Relaxed surfaces of CoFe2Pd2 (I4/mmm)

Miller indices refer to the conventional cell with roughly a = 2.8 Å, c = 16.8 Å. A slab's termination, or an adsorbate's site, needn't be the most stable one. Unless it was free, the lattice is the bulk crystal's, which may come from another functional.

A (001) slab (1 Co, 2 Fe and 2 Pd atoms, net moment 8.7 μB), relaxed in r2SCAN:
5
Lattice="2.8604 0 0 0 2.8604 0 0 0 20.3057" pbc="T T F"
Pd 0 0 7.15
Fe 1.43 1.43 8.74
Co 0 0 10.153
Fe 1.43 1.43 11.566
Pd 0 0 13.156

A (001) slab with O added as an adsorbate (5 Co, 10 Fe, 1 O and 10 Pd atoms, net moment 43.6 μB), relaxed in r2SCAN with the first 15 atoms held:
26
Lattice="2.8604 5.7208 0 -5.7208 2.8604 0 0 0 20.3057" pbc="T T F"
Pd 0 0 5.9
Pd -2.86 2.86 5.9
Pd 0 2.86 5.9
Pd -2.86 5.721 5.9
Pd 0 5.721 5.9
Fe -1.43 1.43 7.49
Fe -4.291 4.291 7.49
Fe -1.43 4.291 7.49
Fe 1.43 4.291 7.49
Fe -1.43 7.151 7.49
Co 0 0 8.903
Co -2.86 2.86 8.903
Co 0 2.86 8.903
Co -2.86 5.721 8.903
Co 0 5.721 8.903
Fe -4.286 4.301 10.297
Fe -1.441 4.295 10.297
Fe 1.441 4.286 10.297
Fe -1.435 7.141 10.297
Fe -1.43 1.43 10.405
Pd -2.903 2.944 11.904
Pd 0.084 2.903 11.904
Pd -2.86 5.721 11.909
Pd -0.084 5.678 11.904
Pd -2.818 8.497 11.904
O -1.43 1.43 12.436

A (001) slab (5 Co, 10 Fe and 10 Pd atoms, net moment 43 μB), relaxed in r2SCAN with the first 15 atoms held:
25
Lattice="2.8604 5.7208 0 -5.7208 2.8604 0 0 0 20.3057" pbc="T T F"
Pd 0 0 5.9
Pd -2.86 2.86 5.9
Pd 0 2.86 5.9
Pd -2.86 5.721 5.9
Pd 0 5.721 5.9
Fe -1.43 1.43 7.49
Fe -4.291 4.291 7.49
Fe -1.43 4.291 7.49
Fe 1.43 4.291 7.49
Fe -1.43 7.151 7.49
Co 0 0 8.903
Co -2.86 2.86 8.903
Co 0 2.86 8.903
Co -2.86 5.721 8.903
Co 0 5.721 8.903
Fe -1.43 1.43 10.319
Fe -4.289 4.293 10.318
Fe -1.433 4.293 10.318
Fe 1.433 4.289 10.318
Fe -1.432 7.149 10.318
Pd -5.72 2.861 11.911
Pd -2.862 2.86 11.911
Pd 0 2.862 11.911
Pd -2.86 5.721 11.916
Pd 0 5.72 11.911
